Relaxed structures: Pm-3m NdHg(100) on Fm-3m KF(100)

1 cell of NdHg(100) on 1 of KF(100), with [001] along [011]; the film is strained by −1.8% and −1.8% in the plane and +3.2% along its normal. The learned potential PET-MAD placed the film on the substrate, for up to three pairs of terminations. DFT then relaxed up to 6 Å on each side of the interface, with the rest of the substrate held and the rest of the film rigid, and the same atoms of each slab alone.

The interface (7 F, 4 Hg, 7 K and 4 Nd atoms), relaxed in r2SCAN+rVV10:
22
Lattice="3.7311 0 0 0 3.7311 0 0 0 46.08" pbc="T T F"
K 0 0 6.618
F 1.865 1.864 6.641
F 0.004 0.005 9.252
K 1.875 1.873 9.265
K 0 0 11.908
F 1.866 1.866 11.908
F 0 0 14.547
K 1.866 1.866 14.547
K 0 0 17.185
F 1.866 1.866 17.185
F 3.73 3.721 19.844
K 1.864 1.855 19.862
K 0.002 3.702 22.506
F 1.867 1.836 22.71
Nd 1.868 1.833 25.295
Hg 0.002 3.698 27.096
Nd 1.867 1.832 29.166
Hg 0.002 3.697 31.096
Nd 1.867 1.831 33.057
Hg 0.011 3.698 35.139
Nd 1.876 1.826 37.189
Hg 0.011 3.69 39.086

The strained slab of Pm-3m NdHg(100) alone (4 Hg and 4 Nd atoms), relaxed in r2SCAN+rVV10:
8
Lattice="3.7311 0 0 0 3.7311 0 0 0 28" pbc="T T F"
Nd 1.871 1.826 7.297
Hg 0.004 3.693 9.072
Nd 1.867 1.83 11.141
Hg 0.001 3.696 13.068
Nd 1.866 1.83 15.03
Hg 0.009 3.697 17.111
Nd 1.874 1.825 19.162
Hg 0.01 3.689 21.059

The interface (7 F, 4 Hg, 7 K and 4 Nd atoms), relaxed in r2SCAN+rVV10:
22
Lattice="3.7311 0 0 0 3.7311 0 0 0 46.08" pbc="T T F"
K 0 0 6.652
F 1.865 1.864 6.674
F 0.004 0.005 9.285
K 1.875 1.873 9.298
K 0 0 11.942
F 1.866 1.866 11.942
F 0 0 14.58
K 1.866 1.866 14.58
K 0 0 17.218
F 1.866 1.866 17.218
K 1.852 1.856 19.87
F 3.717 3.721 19.9
F 1.842 1.845 22.522
K 3.708 3.711 22.544
Hg 1.83 1.838 25.265
Nd 3.694 3.702 27.152
Hg 1.825 1.838 29.132
Nd 3.689 3.704 31.094
Hg 1.823 1.839 33.055
Nd 3.691 3.704 35.101
Hg 1.83 1.834 37.242
Nd 3.694 3.698 39.161

The strained slab of Pm-3m NdHg(100) alone (4 Hg and 4 Nd atoms), relaxed in r2SCAN+rVV10:
8
Lattice="3.7311 0 0 0 3.7311 0 0 0 28" pbc="T T F"
Hg 1.82 1.827 7.187
Nd 3.684 3.694 9.029
Hg 1.815 1.831 10.974
Nd 3.675 3.698 12.984
Hg 1.81 1.833 14.945
Nd 3.678 3.698 16.991
Hg 1.817 1.828 19.132
Nd 3.681 3.692 21.051
